Relaxed crystal structures

TlBCl4 (P-421c), relaxed in r2SCAN:
{"group": "P-42_1c", "cell": {"a": 6.391, "c": 8.126}, "sites": [["Tl", "2a", 0, 0, 0], ["B", "2b", 0, 0, 0.5], ["Cl", "8e", 0.0912, 0.2191, 0.3673]]}

TlCl2 (I41/a), relaxed in r2SCAN:
{"group": "I4_1/a", "origin": 2, "cell": {"a": 7.054, "c": 15.368}, "sites": [["Tl", "4a", 0, 0.25, 0.125], ["Tl", "4b", 0, 0.25, 0.625], ["Cl", "16f", 0.166, 0.008, 0.2121]]}

TlBI4 (I-42m), relaxed in r2SCAN:
{"group": "I-42m", "cell": {"a": 7.401, "c": 8.896}, "sites": [["Tl", "2a", 0, 0, 0], ["B", "2b", 0, 0, 0.5], ["I", "8i", 0.175, 0.175, 0.3519]]}

TlBCl4 (I-42m), relaxed in r2SCAN:
{"group": "I-42m", "cell": {"a": 6.538, "c": 8.079}, "sites": [["Tl", "2a", 0, 0, 0], ["B", "2b", 0, 0, 0.5], ["Cl", "8i", 0.1633, 0.1633, 0.3651]]}

TlBI4 (I41/amd), relaxed in r2SCAN:
{"group": "I4_1/amd", "origin": 2, "cell": {"a": 10.906, "c": 8.545}, "sites": [["Tl", "4a", 0, 0.75, 0.125], ["B", "4b", 0, 0.25, 0.375], ["I", "16h", 0, 0.0812, 0.2219]]}

TlBCl4 (I41/amd), relaxed in r2SCAN:
{"group": "I4_1/amd", "origin": 2, "cell": {"a": 9.486, "c": 7.83}, "sites": [["Tl", "4a", 0, 0.75, 0.125], ["B", "4b", 0, 0.25, 0.375], ["Cl", "16h", 0, 0.0897, 0.2375]]}

TlBI4 (I-4), relaxed in r2SCAN:
{"group": "I-4", "cell": {"a": 8.49, "c": 6.449}, "sites": [["Tl", "2a", 0, 0, 0], ["B", "2c", 0, 0.5, 0.25], ["I", "8g", 0.1834, 0.3821, 0.0508]]}

Tl2BI6 (I-42m), relaxed in r2SCAN:
{"group": "I-42m", "cell": {"a": 7.618, "c": 27.158}, "sites": [["Tl", "2a", 0, 0, 0], ["Tl", "2b", 0, 0, 0.5], ["Tl", "4e", 0, 0, 0.1694], ["B", "4e", 0, 0, 0.3291], ["I", "8i", 0.207, 0.207, 0.9377], ["I", "8i", 0.171, 0.171, 0.2809], ["I", "8i", 0.1718, 0.1718, 0.6231]]}
